Relaxed structures: Im-3m K(100) on Fm-3m LiCl(100)

4 cells of K(100) on 9 of LiCl(100), with [010] along [011]; the film is strained by +1.6% and +1.6% in the plane and −1.9% along its normal. The learned potential PET-MAD placed the film on the substrate, for up to three pairs of terminations. DFT then relaxed up to 6 Å on each side of the interface, with the rest of the substrate held and the rest of the film rigid, and the same atoms of each slab alone.

The interface (Cl72K20Li72), relaxed in r2SCAN+rVV10:
164
Lattice="10.7818 0 0 0 10.7818 0 0 0 44.8" pbc="T T F"
Cl 0.003 3.591 6.864
Cl 3.597 3.591 6.864
Cl 7.191 3.591 6.864
Cl 0.003 7.185 6.864
Cl 3.597 7.185 6.864
Cl 7.191 7.185 6.864
Cl 0.003 10.779 6.864
Cl 3.597 10.779 6.864
Cl 7.191 10.779 6.864
Li 1.8 1.8 7.04
Li 5.394 1.8 7.04
Li 8.988 1.8 7.04
Li 1.8 5.394 7.04
Li 5.394 5.394 7.04
Li 8.988 5.394 7.04
Li 1.8 8.988 7.04
Li 5.394 8.988 7.04
Li 8.988 8.988 7.04
Li 0.009 0.006 9.405
Li 3.603 0.006 9.405
Li 7.197 0.006 9.405
Li 0.009 3.6 9.405
Li 3.603 3.6 9.405
Li 7.197 3.6 9.405
Li 0.009 7.194 9.405
Li 3.603 7.194 9.405
Li 7.197 7.194 9.405
Cl 1.797 1.794 9.471
Cl 5.391 1.794 9.471
Cl 8.985 1.794 9.471
Cl 1.797 5.388 9.471
Cl 5.391 5.388 9.471
Cl 8.985 5.388 9.471
Cl 1.797 8.982 9.471
Cl 5.391 8.982 9.471
Cl 8.985 8.982 9.471
Cl 0 0 11.99
Cl 3.594 0 11.99
Cl 7.188 0 11.99
Li 1.797 1.797 11.99
Li 5.391 1.797 11.99
Li 8.985 1.797 11.99
Cl 0 3.594 11.99
Cl 3.594 3.594 11.99
Cl 7.188 3.594 11.99
Li 1.797 5.391 11.99
Li 5.391 5.391 11.99
Li 8.985 5.391 11.99
Cl 0 7.188 11.99
Cl 3.594 7.188 11.99
Cl 7.188 7.188 11.99
Li 1.797 8.985 11.99
Li 5.391 8.985 11.99
Li 8.985 8.985 11.99
Li 0 0 14.531
Li 3.594 0 14.531
Li 7.188 0 14.531
Cl 1.797 1.797 14.531
Cl 5.391 1.797 14.531
Cl 8.985 1.797 14.531
Li 0 3.594 14.531
Li 3.594 3.594 14.531
Li 7.188 3.594 14.531
Cl 1.797 5.391 14.531
Cl 5.391 5.391 14.531
Cl 8.985 5.391 14.531
Li 0 7.188 14.531
Li 3.594 7.188 14.531
Li 7.188 7.188 14.531
Cl 1.797 8.985 14.531
Cl 5.391 8.985 14.531
Cl 8.985 8.985 14.531
Cl 0 0 17.072
Cl 3.594 0 17.072
Cl 7.188 0 17.072
Li 1.797 1.797 17.072
Li 5.391 1.797 17.072
Li 8.985 1.797 17.072
Cl 0 3.594 17.072
Cl 3.594 3.594 17.072
Cl 7.188 3.594 17.072
Li 1.797 5.391 17.072
Li 5.391 5.391 17.072
Li 8.985 5.391 17.072
Cl 0 7.188 17.072
Cl 3.594 7.188 17.072
Cl 7.188 7.188 17.072
Li 1.797 8.985 17.072
Li 5.391 8.985 17.072
Li 8.985 8.985 17.072
Li 0 0 19.614
Li 3.594 0 19.614
Li 7.188 0 19.614
Cl 1.797 1.797 19.614
Cl 5.391 1.797 19.614
Cl 8.985 1.797 19.614
Li 0 3.594 19.614
Li 3.594 3.594 19.614
Li 7.188 3.594 19.614
Cl 1.797 5.391 19.614
Cl 5.391 5.391 19.614
Cl 8.985 5.391 19.614
Li 0 7.188 19.614
Li 3.594 7.188 19.614
Li 7.188 7.188 19.614
Cl 1.797 8.985 19.614
Cl 5.391 8.985 19.614
Cl 8.985 8.985 19.614
Cl 3.603 3.599 22.101
Cl 7.188 3.597 22.148
Cl 10.777 3.599 22.091
Cl 3.603 10.775 22.139
Cl 10.775 10.776 22.132
Li 1.8 1.79 22.151
Li 5.4 1.792 22.201
Li 8.977 1.792 22.194
Li 1.801 5.407 22.172
Li 5.399 5.4 22.207
Li 8.977 5.4 22.201
Cl 3.603 7.194 22.159
Cl 7.189 7.191 22.204
Cl 10.775 7.193 22.152
Li 1.798 8.982 22.208
Li 5.399 8.983 22.222
Li 8.979 8.983 22.221
Cl 7.189 10.777 22.188
Li 0.048 3.586 24.459
Li 3.546 3.586 24.485
Li 0.036 0.047 24.559
Li 3.558 0.043 24.576
Cl 1.798 1.817 24.638
Li 7.195 3.58 24.594
Li 0.035 7.16 24.609
Li 3.56 7.163 24.628
Li 7.197 0.039 24.697
Cl 5.369 1.824 24.738
Cl 9.017 1.824 24.725
Cl 1.794 5.372 24.675
Li 7.197 7.156 24.742
Cl 1.794 8.999 24.736
Cl 5.368 5.356 24.764
Cl 9.015 5.355 24.754
Cl 5.369 8.993 24.806
Cl 9.015 8.994 24.801
K 4.835 3.858 28.014
K 9.767 3.872 27.999
K 4.651 9.233 28.101
K 9.951 9.207 28.082
K 1.902 1.225 30.545
K 1.909 6.474 30.527
K 7.316 1.136 30.617
K 7.306 6.568 30.598
K 4.609 3.855 33.288
K 10 3.855 33.288
K 4.609 9.246 33.288
K 10 9.246 33.288
K 1.915 1.154 35.886
K 7.306 1.154 35.886
K 1.915 6.545 35.886
K 7.306 6.545 35.886
K 4.61 3.853 38.485
K 10.001 3.853 38.485
K 4.61 9.244 38.485
K 10.001 9.244 38.485

The strained slab of Im-3m K(100) alone (K20), relaxed in r2SCAN+rVV10:
20
Lattice="10.7818 0 0 0 10.7818 0 0 0 24" pbc="T T F"
K 4.559 3.936 6.84
K 10.073 3.905 6.844
K 4.591 9.188 6.835
K 10.022 9.218 6.833
K 7.292 1.176 9.407
K 1.909 1.16 9.454
K 1.9 6.567 9.512
K 7.298 6.564 9.468
K 4.589 3.877 11.97
K 9.98 3.877 11.97
K 4.589 9.268 11.97
K 9.98 9.268 11.97
K 1.895 1.176 14.568
K 7.286 1.176 14.568
K 1.895 6.567 14.568
K 7.286 6.567 14.568
K 4.59 3.875 17.167
K 9.981 3.875 17.167
K 4.59 9.266 17.167
K 9.981 9.266 17.167
